Relaxed structures: Mg2CdAs2

Superlattices of Mg2CdAs2 and Mg2CdP2 were built with (001) interfaces. Each has n planes of As and then n of P, and n was varied. Indices refer to the conventional cell of the ordered crystal (P-4m2). Each stands free: its atoms and lattice relaxed, so the two kinds of layer share one in-plane lattice. The two pure crystals are given unstrained, in the same structure.

Mg2CdAsP (Pmm2), 3 + 3 superlattice, relaxed in PBEsol (VASP):
{"group": "Pmm2", "cell": {"a": 3.821, "b": 3.854, "c": 20.706}, "sites": [["As", "1b", 0, 0.5, 0.5852], ["As", "1b", 0, 0.5, 0.9261], ["As", "1c", 0.5, 0, 0.7435], ["Cd", "1a", 0, 0, 0.1689], ["Cd", "1a", 0, 0, 0.4934], ["Cd", "1a", 0, 0, 0.8354], ["Mg", "1b", 0, 0.5, 0.0561], ["Mg", "1b", 0, 0.5, 0.3797], ["Mg", "1b", 0, 0.5, 0.7155], ["Mg", "1c", 0.5, 0, 0.2825], ["Mg", "1c", 0.5, 0, 0.6135], ["Mg", "1c", 0.5, 0, 0.9565], ["P", "1b", 0, 0.5, 0.2551], ["P", "1c", 0.5, 0, 0.0814], ["P", "1c", 0.5, 0, 0.4071]]}

Mg2CdAsP (P-4m2), 4 + 4 superlattice, relaxed in PBEsol (VASP):
{"group": "P-4m2", "cell": {"a": 3.837, "c": 27.617}, "sites": [["As", "2g", 0, 0.5, 0.4406], ["As", "2g", 0, 0.5, 0.6964], ["Cd", "2e", 0, 0, 0.1217], ["Cd", "2e", 0, 0, 0.3718], ["Mg", "2g", 0, 0.5, 0.0365], ["Mg", "2g", 0, 0.5, 0.2809], ["Mg", "2g", 0, 0.5, 0.5382], ["Mg", "2g", 0, 0.5, 0.7937], ["P", "2g", 0, 0.5, 0.1872], ["P", "2g", 0, 0.5, 0.9431]]}
